Relaxed crystal structures

BaDy2NiO5 (Immm), relaxed in PBE:
{"group": "Immm", "cell": {"a": 3.783, "b": 5.787, "c": 11.399}, "sites": [["Ba", "2a", 0, 0, 0], ["Dy", "4j", 0.5, 0, 0.298], ["Ni", "2c", 0.5, 0.5, 0], ["O", "2d", 0.5, 0, 0.5], ["O", "8l", 0, 0.24, 0.3506]]}

Ni2SiO4 (Fd-3m), relaxed in PBE:
{"group": "Fd-3m", "origin": 2, "cell": {"a": 8.124}, "sites": [["Si", "8a", 0.125, 0.125, 0.125], ["Ni", "16d", 0.5, 0.5, 0.5], ["O", "32e", 0.2438, 0.2438, 0.2438]]}

NiReO4 (Cmmm), relaxed in PBE:
{"group": "Cmmm", "cell": {"a": 6.802, "b": 6.441, "c": 2.868}, "sites": [["Ni", "2a", 0, 0, 0], ["Re", "2c", 0.5, 0, 0.5], ["O", "4g", 0.2977, 0, 0], ["O", "4j", 0, 0.2125, 0.5]]}

Ni3Re4O12 (Im-3), relaxed in PBE:
{"group": "Im-3", "cell": {"a": 7.389}, "sites": [["Ni", "6b", 0, 0.5, 0.5], ["Re", "8c", 0.25, 0.25, 0.25], ["O", "24g", 0, 0.1785, 0.3111]]}

Ni3Ru2Os2O12 (C2/m), relaxed in PBE:
{"group": "C2/m", "cell": {"a": 10.402, "b": 7.354, "c": 7.355, "beta": 135.05}, "sites": [["Ni", "2b", 0, 0.5, 0], ["Ni", "2c", 0, 0, 0.5], ["Ni", "2d", 0, 0.5, 0.5], ["Os", "4e", 0.25, 0.25, 0], ["Ru", "4f", 0.25, 0.25, 0.5], ["O", "8j", 0.3158, 0.175, 0.3126], ["O", "8j", 0.0047, 0.3155, 0.83], ["O", "4i", 0.1725, 0, 0.8605], ["O", "4i", 0.1786, 0, 0.4998]]}

Ni3Os2Si2O12 (C2/m), relaxed in PBE:
{"group": "C2/m", "cell": {"a": 10.007, "b": 7.136, "c": 7.139, "beta": 134.26}, "sites": [["Ni", "2b", 0, 0.5, 0], ["Ni", "2c", 0, 0, 0.5], ["Ni", "2d", 0, 0.5, 0.5], ["Os", "4e", 0.25, 0.25, 0], ["Si", "4f", 0.25, 0.25, 0.5], ["O", "8j", 0.3139, 0.186, 0.3289], ["O", "8j", 0.9857, 0.3092, 0.8045], ["O", "4i", 0.1772, 0, 0.8662], ["O", "4i", 0.1862, 0, 0.4913]]}

Ni3Ru2Re2O12 (C2/m), relaxed in PBE:
{"group": "C2/m", "cell": {"a": 10.448, "b": 7.365, "c": 7.369, "beta": 135.14}, "sites": [["Ni", "2b", 0, 0.5, 0], ["Ni", "2c", 0, 0, 0.5], ["Ni", "2d", 0, 0.5, 0.5], ["Re", "4e", 0.25, 0.25, 0], ["Ru", "4f", 0.25, 0.25, 0.5], ["O", "8j", 0.314, 0.1757, 0.3076], ["O", "8j", 0.0086, 0.3144, 0.8328], ["O", "4i", 0.1737, 0, 0.8647], ["O", "4i", 0.1792, 0, 0.5011]]}

YNiO3 (Pnma), relaxed in PBE:
{"group": "Pbnm", "cell": {"a": 5.199, "b": 5.58, "c": 7.428}, "sites": [["Y", "4c", 0.9791, 0.077, 0.25], ["Ni", "4b", 0.5, 0, 0], ["O", "4c", 0.1036, 0.4689, 0.25], ["O", "8d", 0.694, 0.305, 0.0516]]}
